Relaxed structures from a DFT study of interstitial O in amorphous In-Ga-Zn oxide (In:Ga:Zn = 3:2:1)

They can include metastable forms and reference structures, such as a clean host or a free molecule. Learned potentials proposed many of the starting structures, and made any amorphous part.

A periodic cell (Ga24In36O103Zn12), relaxed in r2SCAN:
175
Lattice="13.0278 0 0 0 13.0278 0 0 0 13.0278" pbc="T T T"
Ga 2.924 5.521 0.16
O 7.794 5.593 0.221
In 6.153 11.08 0.178
In 3.655 0.798 0.32
O 7.048 2.698 0.308
O 8.657 10.163 0.265
O 8.992 0.934 0.387
O 3.963 2.984 0.842
In 13.009 5.283 0.787
O 4.58 6.078 0.77
O 9.761 7.856 0.763
Ga 10.454 9.72 0.83
O 11.1 11.454 1.003
Ga 2.818 10.582 1.138
O 5.727 12.934 1.123
In 10.478 2.31 1.344
O 1.133 9.889 1.291
O 1.894 4.764 1.424
In 7.749 8.399 1.458
Zn 7.45 4.266 1.553
O 0.535 12.673 1.718
In 7.46 1.147 1.831
O 3.57 8.66 1.836
O 11.614 4.08 1.864
O 10.442 5.002 1.923
O 6.424 10.12 1.967
Ga 2.674 3.187 2.164
O 0.948 2.492 2.345
O 3.137 0.869 2.357
O 12.613 6.645 2.371
In 12.705 10.908 2.436
O 8.692 2.973 2.468
Ga 5.03 6.11 2.602
In 10.606 7.24 2.606
O 11.231 9.36 2.595
O 3.826 11.136 2.585
Ga 4.972 9.419 2.838
Ga 1.359 0.769 2.851
O 6.095 4.656 2.878
O 8.616 6.438 2.901
O 11.274 1.464 3.039
O 6.021 7.679 2.963
In 4.878 12.903 3.176
O 8.481 12.887 3.253
Zn 2.739 7.831 3.446
O 6.2 1.537 3.499
O 8.529 9.219 3.472
O 3.594 6.12 3.721
In 12.529 2.969 3.822
O 3.444 3.176 3.836
Ga 10.197 0.212 3.888
In 9.073 4.55 3.887
Zn 7.752 11.082 4.026
O 11.371 11.815 4.063
O 1.035 10.954 4.23
In 5.541 3.314 4.415
In 7.571 7.585 4.442
O 4.055 9.241 4.444
Zn 2.946 11.037 4.436
O 0.699 4.515 4.536
In 12.831 6.411 4.462
O 1.225 7.889 4.547
O 0.69 0.958 4.591
O 5.98 11.727 4.64
O 11.012 4.255 4.664
In 10.534 9.758 4.699
O 10.976 7.608 4.771
Zn 7.824 1.312 4.928
O 3.635 12.863 4.984
In 2.688 4.691 5.065
O 7.566 3.647 5.181
O 9.698 1.153 5.382
O 8.677 6.115 5.496
O 9.062 10.979 5.533
In 12.842 12.14 5.532
In 2.228 1.097 6.046
In 1.098 9.306 5.975
O 6.91 8.863 6.06
Ga 5.259 12.824 6.133
O 4.494 3.956 6.174
O 12.226 10.213 6.16
O 6.444 1.182 6.26
In 4.862 9.576 6.299
Ga 11.479 4.356 6.452
Ga 7.582 4.99 6.525
O 6.205 6.232 6.497
O 2.495 6.024 6.645
O 12.403 6.002 6.605
O 2.815 10.342 6.577
In 10.178 6.938 6.78
O 12.128 2.722 6.935
Zn 10.582 1.417 7.043
O 1.895 2.882 7.101
Zn 4.39 5.933 7.113
O 1.033 12.709 7.128
O 10.122 8.932 7.32
In 8.398 10.203 7.306
O 3.872 0.731 7.379
O 10.033 4.892 7.415
O 5.211 11.371 7.357
Ga 6.724 7.72 7.623
Ga 1.025 6.353 7.701
O 0.578 8.229 7.722
Zn 7.214 1.959 7.829
O 4.771 7.947 7.761
In 3.886 2.945 7.929
Zn 11.817 9.493 7.99
O 7.464 4.049 8.071
O 8.362 6.94 8.098
In 3.139 11.821 8.088
O 11.238 12.971 8.178
O 9.081 1.786 8.288
Ga 0.378 3.058 8.262
O 7.921 11.877 8.53
O 7.055 9.27 8.702
O 0.691 4.846 8.86
O 4.374 4.934 8.911
O 5.677 2.277 9.041
In 9.357 3.812 9.144
In 0.038 12.707 9.115
O 2.372 7.088 9.289
Ga 3.914 8.238 9.368
O 12.464 10.55 9.412
In 6.098 11.047 9.367
In 9.489 12.937 9.351
O 3.943 10.021 9.544
O 11.346 3.649 9.625
O 0.283 1.853 9.73
Zn 0.879 8.418 9.719
O 1.927 12.149 9.696
O 3.126 2.262 9.783
In 6.283 4.298 9.798
Ga 8.581 7.039 9.914
O 12.261 7.422 9.951
Ga 4.603 1.2 10.117
O 4.619 12.417 10.051
Ga 3.38 5.781 10.229
In 12.195 5.409 10.396
O 6.968 6.306 10.378
O 9.796 5.757 10.536
O 7.94 3.233 10.624
O 9.243 8.509 10.81
O 4.394 7.254 10.896
O 9.818 11.439 10.924
O 9.901 1.181 10.995
In 1.719 2.901 11.127
In 2.984 11.091 11.121
Ga 12.681 10.489 11.229
In 11.647 2.434 11.265
O 1.335 9.588 11.258
O 6.9 10.847 11.313
Zn 11.042 7.923 11.378
Ga 8.61 10.129 11.421
O 2.722 4.726 11.53
O 12.697 12.293 11.578
O 5.467 4.643 11.717
O 4.968 1.523 11.876
O 0.033 3.986 11.871
Ga 8.571 2.314 12.055
Ga 6.438 6.246 12.161
O 11.736 6.251 12.443
O 11.88 9.318 12.461
In 10.497 12.671 12.497
O 1.771 1.504 12.611
O 10.029 3.423 12.582
Ga 5.365 3.132 12.71
In 9.768 5.557 12.742
O 4.186 10.186 12.728
O 2.137 7.177 12.818
O 6.358 7.96 12.905
In 4.199 8.073 12.901
O 2.489 12.065 12.947
Ga 0.527 0.207 12.98
O 11.901 1.276 13.017
Zn 0.814 8.541 13.003

A periodic cell (Ga24In36O103Zn12), relaxed in HSE06:
175
Lattice="13.0278 0 0 0 13.0278 0 0 0 13.0278" pbc="T T T"
Ga 2.913 5.543 0.139
O 7.811 5.571 0.222
In 6.093 11.117 0.153
In 3.626 0.814 0.316
O 7.044 2.686 0.306
O 8.697 10.163 0.266
O 8.994 0.94 0.408
O 3.938 2.985 0.813
In 12.993 5.285 0.807
O 4.565 6.078 0.769
O 9.755 7.853 0.793
Ga 10.481 9.706 0.825
O 11.126 11.443 0.989
Ga 2.832 10.585 1.127
O 5.735 12.946 1.123
O 1.144 9.905 1.275
In 10.462 2.314 1.354
O 1.878 4.782 1.396
In 7.753 8.463 1.424
Zn 7.454 4.263 1.563
O 0.548 12.686 1.717
In 7.459 1.153 1.836
O 3.578 8.668 1.83
O 11.601 4.081 1.857
O 10.456 4.979 1.917
O 6.401 10.125 1.908
Ga 2.672 3.219 2.144
O 3.145 0.865 2.35
O 0.963 2.505 2.356
O 12.582 6.628 2.402
In 12.72 10.914 2.417
O 8.69 2.973 2.479
Ga 5.034 6.12 2.595
In 10.587 7.229 2.62
O 11.251 9.363 2.598
O 3.837 11.14 2.57
Ga 4.981 9.419 2.823
Ga 1.373 0.783 2.85
O 6.079 4.656 2.865
O 8.641 6.389 2.947
O 11.277 1.494 3.049
O 6.029 7.684 2.955
In 4.877 12.907 3.164
O 8.495 12.906 3.272
O 8.512 9.212 3.42
O 6.192 1.536 3.491
Zn 2.753 7.847 3.457
O 3.602 6.137 3.719
In 12.531 3.006 3.799
O 3.461 3.222 3.795
Ga 10.223 0.23 3.896
In 9.066 4.53 3.92
Zn 7.767 11.069 4.028
O 11.385 11.824 4.059
O 1.047 10.94 4.208
In 5.543 3.317 4.398
In 7.591 7.59 4.41
O 4.079 9.264 4.44
Zn 2.958 11.039 4.426
O 0.7 4.532 4.528
In 12.834 6.435 4.473
O 0.72 0.943 4.589
O 1.234 7.896 4.561
O 6.001 11.755 4.614
O 10.999 4.235 4.681
In 10.572 9.758 4.68
O 10.956 7.619 4.778
Zn 7.811 1.185 4.915
In 2.695 4.703 5.039
O 3.643 12.864 4.979
O 7.535 3.678 5.182
O 9.697 1.118 5.403
O 8.643 6.133 5.531
O 9.071 10.902 5.527
In 12.874 12.119 5.498
O 6.903 8.834 6.038
In 1.114 9.3 5.99
In 2.221 1.065 6.068
O 12.245 10.201 6.14
Ga 5.253 12.812 6.122
O 4.47 3.92 6.16
O 6.46 1.142 6.269
In 4.868 9.563 6.301
Ga 11.482 4.376 6.46
Ga 7.535 4.996 6.524
O 6.166 6.217 6.543
O 2.478 5.995 6.643
O 12.408 6.013 6.581
O 2.819 10.34 6.576
In 10.14 6.948 6.791
O 12.112 2.746 6.962
Zn 10.582 1.418 7.059
O 1.894 2.841 7.117
Zn 4.357 5.925 7.137
O 1.005 12.696 7.115
In 8.422 10.176 7.321
O 5.218 11.357 7.34
O 3.866 0.709 7.378
O 10.063 4.927 7.448
O 10.133 8.916 7.375
Ga 6.712 7.717 7.61
Ga 1.006 6.342 7.688
O 0.588 8.223 7.726
Zn 7.206 1.965 7.823
O 4.759 7.961 7.759
In 3.879 2.936 7.929
Zn 11.844 9.493 7.984
O 7.471 4.054 8.073
O 8.342 6.961 8.12
In 3.167 11.801 8.095
O 11.237 12.997 8.224
O 9.07 1.781 8.3
Ga 0.386 3.051 8.26
O 7.961 11.845 8.547
O 7.028 9.284 8.668
O 0.656 4.845 8.844
O 4.377 4.918 8.921
O 5.668 2.284 9.04
In 9.35 3.798 9.128
In 0.045 12.707 9.108
O 2.393 7.085 9.285
Ga 3.923 8.245 9.371
O 12.444 10.575 9.411
In 6.118 11.057 9.36
In 9.495 12.945 9.371
O 3.935 10.027 9.548
O 0.272 1.864 9.733
O 11.303 3.664 9.676
Zn 0.897 8.383 9.734
O 1.933 12.143 9.672
O 3.124 2.263 9.786
In 6.289 4.298 9.799
Ga 8.567 7.053 9.931
O 12.287 7.396 9.975
O 4.635 12.418 10.024
Ga 4.599 1.2 10.113
Ga 3.396 5.786 10.232
In 12.195 5.397 10.414
O 6.974 6.289 10.395
O 7.95 3.252 10.625
O 9.813 5.827 10.584
O 9.225 8.54 10.801
O 4.4 7.261 10.891
O 9.807 11.47 10.948
O 9.885 1.188 11.015
In 1.715 2.901 11.125
In 2.965 11.09 11.111
O 1.321 9.605 11.241
Ga 12.664 10.497 11.22
In 11.636 2.434 11.278
O 6.895 10.855 11.323
Zn 11.022 7.904 11.355
Ga 8.611 10.151 11.433
O 2.712 4.734 11.518
O 12.7 12.294 11.587
O 5.475 4.628 11.719
O 4.949 1.509 11.877
O 0.033 3.974 11.863
Ga 8.573 2.325 12.058
Ga 6.456 6.22 12.175
O 11.87 9.308 12.438
O 11.745 6.235 12.469
In 10.483 12.676 12.519
O 1.751 1.497 12.596
O 10.026 3.42 12.6
Ga 5.362 3.115 12.706
O 4.178 10.171 12.707
In 9.777 5.548 12.753
O 2.163 7.206 12.803
O 6.366 7.932 12.912
In 4.221 8.069 12.902
O 2.527 12.065 12.935
Ga 0.497 0.221 12.985
O 11.878 1.276 13.022
Zn 0.828 8.564 12.978

A periodic cell (Ga24In36O103Zn12, charge -1, net moment 1 μB), relaxed in r2SCAN:
175
Lattice="13.0278 0 0 0 13.0278 0 0 0 13.0278" pbc="T T T"
Ga 0.635 0.209 0.049
O 7.733 5.767 0.034
Zn 0.765 8.667 0.095
O 9.018 0.864 0.222
Ga 2.706 5.67 0.152
O 7.055 2.835 0.292
O 8.459 10.257 0.327
In 6.282 11.069 0.292
In 3.711 0.885 0.378
O 4.423 6.111 0.736
O 9.795 8.078 0.738
In 12.643 5.091 0.79
O 3.946 3.084 0.884
Ga 10.459 9.825 0.96
O 11.011 11.548 1.117
Ga 2.832 10.673 1.217
O 5.795 12.937 1.165
In 10.513 2.228 1.258
O 1.686 4.855 1.379
In 7.718 8.411 1.378
O 1.158 9.969 1.431
Zn 7.652 4.517 1.568
In 7.503 1.174 1.775
O 0.608 12.708 1.827
O 11.55 3.859 1.932
O 3.57 8.676 1.922
Ga 2.61 3.382 2.134
O 1.059 2.433 2.302
O 12.328 6.588 2.292
O 6.504 10.204 2.256
O 3.234 0.806 2.4
O 8.719 2.864 2.383
Ga 4.928 6.093 2.534
O 8.945 5.713 2.554
In 10.365 7.253 2.624
In 12.709 11.017 2.577
O 11.275 9.432 2.696
O 3.834 11.135 2.701
O 6.077 4.694 2.77
O 5.962 7.63 2.92
Ga 4.952 9.445 2.924
Ga 1.481 0.779 2.964
O 11.278 1.344 2.984
O 8.465 12.85 3.19
In 4.918 12.904 3.232
O 8.652 8.513 3.281
O 6.226 1.554 3.503
In 12.521 2.971 3.605
Zn 2.749 7.844 3.551
O 3.538 6.09 3.716
O 3.416 3.228 3.792
Ga 10.166 0.208 3.868
In 9.176 4.227 3.955
Zn 7.622 11.207 3.954
O 11.34 11.839 4.22
In 5.494 3.37 4.293
In 12.81 6.419 4.331
O 0.696 4.531 4.434
O 0.968 11.023 4.421
In 7.319 7.479 4.502
O 1.154 7.942 4.538
O 4.028 9.223 4.525
Zn 2.874 11.103 4.509
O 0.691 1.001 4.641
O 11.088 4.163 4.668
In 10.672 9.74 4.742
O 10.98 7.588 4.777
O 5.93 11.765 4.755
Zn 7.736 1.361 4.915
O 3.614 12.906 5.043
O 7.504 3.6 5.144
In 2.637 4.654 5.118
O 9.609 1.24 5.309
O 8.627 6.068 5.319
O 8.928 10.686 5.303
In 12.672 12.22 5.84
O 6.817 8.924 6.028
In 1.072 9.323 6.031
In 2.201 1.148 6.08
O 4.532 3.99 6.14
Ga 5.208 12.882 6.219
O 6.464 1.164 6.337
O 6.171 6.303 6.295
O 12.199 10.157 6.267
Ga 11.621 4.379 6.4
Ga 7.518 5.008 6.412
In 4.794 9.661 6.37
O 12.483 6.03 6.519
O 2.504 6.099 6.614
In 10.116 6.944 6.646
O 2.778 10.354 6.681
Zn 10.594 1.462 6.94
O 12.174 2.759 7.001
O 1.976 3.017 7.052
Zn 4.383 5.982 7.066
O 10.082 4.917 7.229
In 8.403 10.172 7.235
O 1.143 12.762 7.24
O 3.878 0.821 7.419
O 10.106 8.887 7.422
O 5.141 11.433 7.445
Ga 1.01 6.391 7.638
Ga 6.667 7.774 7.569
O 11.412 12.846 7.578
Zn 7.281 1.952 7.85
O 4.779 7.959 7.797
O 0.579 8.23 7.848
In 3.985 2.972 7.918
O 8.28 6.942 7.921
O 7.491 4.077 7.973
Zn 11.821 9.46 8.115
Ga 0.478 3.149 8.242
In 3.038 11.928 8.162
O 9.168 1.821 8.299
O 7.966 11.855 8.403
O 7.087 9.269 8.698
O 0.681 4.949 8.832
O 4.467 4.998 8.862
In 9.432 3.918 8.957
O 5.798 2.336 9.097
In 12.902 12.812 9.188
In 9.459 12.929 9.338
O 2.52 7.11 9.365
In 6.107 11.102 9.382
Ga 4.007 8.276 9.457
O 12.286 10.684 9.487
O 11.347 3.709 9.647
O 0.458 1.976 9.684
In 6.371 4.384 9.742
Ga 8.573 7.247 9.722
O 4.027 10.05 9.66
O 3.263 2.405 9.816
O 1.817 12.156 9.787
Zn 0.999 8.255 9.892
O 9.798 5.874 10.083
O 4.595 12.506 10.071
Ga 4.7 1.285 10.189
Ga 3.529 5.772 10.267
O 7.003 6.428 10.262
O 12.324 7.504 10.312
O 11.133 0.583 10.356
In 12.195 5.466 10.397
O 7.975 0.902 10.715
O 8.13 3.643 10.7
O 9.213 8.525 10.875
O 4.526 7.258 10.985
O 9.668 11.478 10.976
In 1.789 2.95 11.146
In 11.765 2.404 11.187
Ga 12.751 10.418 11.23
In 3.002 11.167 11.18
O 1.416 9.604 11.278
O 6.803 10.787 11.318
O 2.685 4.822 11.534
Ga 8.532 10.138 11.469
O 5.444 4.734 11.619
O 0.048 4.025 11.848
Zn 10.91 7.843 11.772
O 4.998 1.653 11.949
O 12.835 12.114 11.863
Ga 8.337 2.234 12.002
In 9.364 5.135 12.015
Ga 6.326 6.437 11.998
O 10.005 3.158 12.375
O 11.274 5.97 12.416
In 10.702 12.623 12.392
O 1.833 1.531 12.601
O 11.918 9.349 12.562
Ga 5.342 3.31 12.756
O 2.099 7.355 12.778
O 6.278 8.073 12.929
O 4.227 10.265 12.856
O 11.982 1.268 12.98
In 4.125 8.158 12.967
O 2.544 12.136 13.023

A periodic cell (Ga24In36O103Zn12, charge -1, net moment 1 μB), relaxed in HSE06:
175
Lattice="13.0278 0 0 0 13.0278 0 0 0 13.0278" pbc="T T T"
O 7.778 5.694 0.018
Ga 0.607 0.211 0.05
Ga 2.718 5.672 0.145
Zn 0.846 8.692 0.074
O 9.018 0.862 0.233
O 7.033 2.806 0.293
O 8.28 10.299 0.289
In 6.266 11.105 0.268
In 3.674 0.898 0.369
In 12.628 5.099 0.78
O 4.419 6.099 0.764
O 9.81 8.15 0.771
O 3.91 3.091 0.851
Ga 10.713 9.737 0.985
O 11.012 11.5 1.119
Ga 2.87 10.682 1.204
O 5.803 12.947 1.163
In 10.504 2.219 1.258
O 1.665 4.871 1.352
In 7.735 8.538 1.384
O 1.19 9.997 1.422
Zn 7.649 4.52 1.587
In 7.503 1.172 1.778
O 0.617 12.724 1.828
O 11.558 3.842 1.895
O 3.589 8.689 1.933
Ga 2.601 3.411 2.12
O 1.064 2.452 2.313
O 12.275 6.563 2.306
O 6.494 10.229 2.296
O 3.236 0.811 2.388
O 8.716 2.859 2.377
O 8.944 5.681 2.6
Ga 4.928 6.107 2.557
In 10.322 7.221 2.642
In 12.781 11.035 2.629
O 11.411 9.416 2.741
O 3.843 11.151 2.695
O 6.067 4.703 2.785
Ga 4.956 9.457 2.95
Ga 1.49 0.802 2.963
O 11.279 1.363 2.987
O 5.936 7.646 2.973
In 4.92 12.917 3.215
O 8.472 12.882 3.22
O 8.658 8.501 3.268
O 6.215 1.568 3.489
In 12.513 3.006 3.578
Zn 2.756 7.868 3.562
O 3.525 6.109 3.72
O 3.424 3.271 3.763
Ga 10.188 0.223 3.884
Zn 7.625 11.2 3.936
In 9.152 4.186 3.976
O 11.36 11.849 4.227
In 5.494 3.369 4.292
In 12.807 6.45 4.323
O 0.688 4.555 4.416
O 0.996 11.03 4.439
In 7.323 7.496 4.497
O 4.016 9.275 4.548
Zn 2.902 11.117 4.516
O 0.72 0.989 4.642
O 1.157 7.952 4.553
O 11.061 4.124 4.669
O 5.956 11.833 4.732
O 10.959 7.589 4.777
In 10.704 9.742 4.75
Zn 7.723 1.255 4.892
O 3.622 12.921 5.036
In 2.634 4.672 5.093
O 7.483 3.619 5.153
O 9.604 1.234 5.318
O 8.595 6.091 5.34
O 8.934 10.644 5.282
In 12.702 12.222 5.837
O 6.788 8.917 6.01
In 1.091 9.321 6.049
In 2.21 1.143 6.081
O 4.509 3.974 6.13
Ga 5.209 12.887 6.206
O 6.473 1.157 6.338
O 6.148 6.3 6.335
O 12.227 10.157 6.257
Ga 11.607 4.388 6.387
Ga 7.486 5.015 6.413
In 4.767 9.636 6.412
O 12.479 6.029 6.479
O 2.492 6.072 6.619
In 10.083 6.956 6.641
O 2.77 10.343 6.726
Zn 10.586 1.452 6.955
O 12.152 2.784 7.02
O 1.971 2.994 7.055
Zn 4.364 5.976 7.098
O 10.095 4.947 7.242
In 8.407 10.174 7.22
O 1.173 12.758 7.233
O 3.881 0.829 7.409
O 10.111 8.898 7.393
O 5.132 11.432 7.421
O 11.473 12.856 7.533
Ga 0.978 6.372 7.604
Ga 6.665 7.78 7.557
Zn 7.276 1.972 7.839
O 4.779 7.962 7.82
O 0.583 8.209 7.838
In 3.975 2.976 7.914
O 8.277 6.974 7.941
O 7.499 4.091 7.98
Zn 11.828 9.459 8.101
Ga 0.479 3.14 8.23
In 3.038 11.95 8.166
O 9.163 1.813 8.319
O 7.991 11.851 8.394
O 7.071 9.299 8.65
O 0.643 4.946 8.806
In 9.429 3.92 8.946
O 4.476 4.988 8.881
O 5.783 2.348 9.094
In 12.898 12.806 9.159
In 6.096 11.115 9.343
O 2.554 7.111 9.389
In 9.422 12.936 9.382
Ga 4.029 8.276 9.49
O 12.274 10.681 9.486
O 0.443 1.981 9.68
O 11.307 3.707 9.692
Ga 8.565 7.242 9.74
O 4.04 10.049 9.671
O 3.243 2.411 9.806
In 6.378 4.378 9.751
O 1.794 12.129 9.78
Zn 1.016 8.221 9.884
O 4.563 12.519 10.018
O 9.797 5.882 10.087
Ga 4.678 1.293 10.173
O 11.134 0.556 10.34
Ga 3.558 5.776 10.288
O 7.013 6.409 10.287
O 12.339 7.468 10.296
In 12.202 5.442 10.396
O 7.927 0.899 10.742
O 8.135 3.621 10.689
O 9.194 8.542 10.877
O 4.552 7.256 11.005
O 9.634 11.49 11.004
In 1.779 2.95 11.142
In 11.757 2.375 11.179
Ga 12.785 10.424 11.209
In 3.014 11.167 11.163
O 1.433 9.603 11.253
O 6.76 10.819 11.261
O 2.683 4.82 11.531
Ga 8.478 10.153 11.466
O 5.453 4.72 11.63
Zn 10.919 7.839 11.708
O 0.038 4.009 11.836
O 4.959 1.642 11.94
O 12.812 12.088 11.9
Ga 8.329 2.24 12.023
In 9.39 5.099 11.987
Ga 6.366 6.398 12.031
O 10.002 3.137 12.375
O 11.273 5.973 12.41
In 10.685 12.591 12.416
O 11.983 9.303 12.542
O 1.803 1.519 12.582
Ga 5.331 3.288 12.751
O 2.156 7.367 12.775
O 4.248 10.249 12.856
O 11.951 1.244 12.97
O 6.306 8.006 12.984
In 4.175 8.145 12.996
O 2.578 12.132 12.998

A periodic cell (Ga24In36O103Zn12, charge -2), relaxed in r2SCAN:
175
Lattice="13.0278 0 0 0 13.0278 0 0 0 13.0278" pbc="T T T"
Ga 0.623 0.212 0.036
O 7.749 5.778 0.043
Ga 2.704 5.665 0.147
Zn 0.766 8.668 0.073
O 9.051 0.853 0.288
O 7.06 2.837 0.293
O 8.464 10.247 0.348
In 6.288 11.08 0.285
In 3.696 0.9 0.376
O 4.415 6.11 0.738
O 9.796 8.068 0.748
In 12.635 5.08 0.782
O 3.939 3.106 0.9
Ga 10.457 9.815 0.966
O 11.027 11.53 1.128
In 10.494 2.224 1.24
Ga 2.831 10.682 1.207
O 5.798 12.937 1.167
O 1.676 4.865 1.379
In 7.717 8.404 1.386
O 1.164 9.965 1.417
Zn 7.661 4.511 1.565
In 7.514 1.177 1.771
O 0.611 12.705 1.814
O 11.534 3.853 1.92
O 3.573 8.661 1.924
Ga 2.601 3.399 2.146
O 6.499 10.201 2.247
O 1.057 2.436 2.29
O 12.319 6.572 2.296
O 3.24 0.798 2.396
O 8.713 2.88 2.398
Ga 4.931 6.089 2.531
O 8.922 5.734 2.578
In 10.364 7.254 2.637
In 12.711 11.009 2.563
O 11.28 9.415 2.701
O 3.835 11.129 2.695
O 6.07 4.682 2.759
Ga 1.484 0.78 2.945
O 5.971 7.621 2.919
Ga 4.953 9.441 2.916
O 11.28 1.349 2.977
In 4.929 12.894 3.225
O 8.468 12.857 3.213
O 8.653 8.533 3.292
O 6.228 1.548 3.508
Zn 2.754 7.832 3.547
In 12.512 2.972 3.594
O 3.543 6.076 3.718
O 3.407 3.213 3.804
Ga 10.181 0.21 3.876
In 9.176 4.234 3.962
Zn 7.636 11.212 3.972
O 11.354 11.833 4.199
In 5.492 3.365 4.288
In 12.804 6.401 4.333
O 0.713 4.521 4.408
O 0.991 11.012 4.39
In 7.324 7.487 4.506
O 1.157 7.923 4.529
O 4.041 9.211 4.521
Zn 2.892 11.1 4.516
O 0.715 1 4.626
O 11.1 4.205 4.655
O 10.981 7.586 4.787
In 10.68 9.747 4.751
O 5.934 11.748 4.758
Zn 7.755 1.358 4.916
O 3.637 12.904 5.031
O 7.496 3.606 5.14
In 2.638 4.648 5.132
O 9.629 1.254 5.308
O 8.621 6.072 5.329
O 8.942 10.704 5.324
In 12.741 12.224 5.791
O 6.827 8.933 6.028
In 1.092 9.302 6.026
In 2.235 1.164 6.058
O 4.537 3.997 6.14
O 12.23 10.15 6.241
Ga 5.226 12.888 6.22
O 6.504 1.146 6.35
O 6.17 6.318 6.299
Ga 11.612 4.372 6.403
Ga 7.501 5.008 6.408
In 4.811 9.672 6.363
O 12.5 6.014 6.516
O 2.508 6.106 6.615
In 10.109 6.95 6.651
O 2.79 10.336 6.671
Zn 10.579 1.398 6.983
O 12.174 2.757 6.988
O 1.978 3.026 7.044
Zn 4.386 5.994 7.072
O 10.085 4.928 7.232
O 1.234 12.744 7.199
In 8.417 10.212 7.264
O 3.908 0.843 7.397
O 10.111 8.907 7.398
O 5.133 11.442 7.449
O 11.56 12.856 7.457
Ga 1.013 6.382 7.644
Ga 6.677 7.794 7.575
O 4.785 7.969 7.8
O 0.573 8.22 7.845
Zn 7.284 1.94 7.89
In 3.98 2.981 7.928
O 8.288 6.961 7.93
O 7.487 4.095 7.971
Zn 11.824 9.484 8.082
Ga 0.465 3.141 8.233
In 3.044 11.947 8.154
O 9.178 1.833 8.298
O 7.932 11.875 8.433
O 7.086 9.29 8.693
O 0.693 4.939 8.837
O 4.461 5.014 8.867
In 9.426 3.915 8.956
O 5.777 2.379 9.071
In 12.87 12.797 9.156
O 2.516 7.12 9.358
In 6.104 11.121 9.401
Ga 4.005 8.286 9.455
O 12.303 10.666 9.472
In 9.183 0.022 9.603
O 11.353 3.704 9.626
O 0.448 1.959 9.669
In 6.371 4.4 9.745
Ga 8.582 7.235 9.734
O 4.021 10.06 9.663
O 3.273 2.38 9.821
O 1.799 12.155 9.772
Zn 0.989 8.267 9.881
O 9.819 5.878 10.077
O 4.591 12.519 10.076
Ga 4.764 1.297 10.203
O 11.081 0.569 10.328
Ga 3.52 5.784 10.269
O 6.993 6.452 10.263
O 12.342 7.485 10.347
In 12.191 5.452 10.399
O 8.129 3.712 10.705
O 7.732 0.883 10.772
O 9.216 8.505 10.893
O 4.515 7.269 10.982
O 9.704 11.425 11.011
In 1.785 2.937 11.125
In 11.742 2.38 11.164
Ga 12.725 10.416 11.226
In 2.983 11.178 11.17
O 1.403 9.609 11.275
O 6.794 10.714 11.328
O 2.678 4.819 11.528
Ga 8.538 10.116 11.49
O 5.443 4.747 11.632
O 0.042 4.004 11.839
Zn 10.905 7.814 11.791
Ga 8.269 2.152 11.928
O 12.82 12.111 11.856
O 4.968 1.686 11.966
In 9.346 5.08 11.995
Ga 6.34 6.435 12.009
O 9.976 3.098 12.331
O 11.252 5.937 12.42
In 10.687 12.619 12.417
O 1.823 1.537 12.6
O 11.913 9.337 12.562
Ga 5.348 3.326 12.779
O 2.1 7.352 12.772
O 6.272 8.063 12.941
O 4.217 10.266 12.854
O 11.985 1.263 12.97
In 4.123 8.159 12.964
O 2.541 12.144 13.015
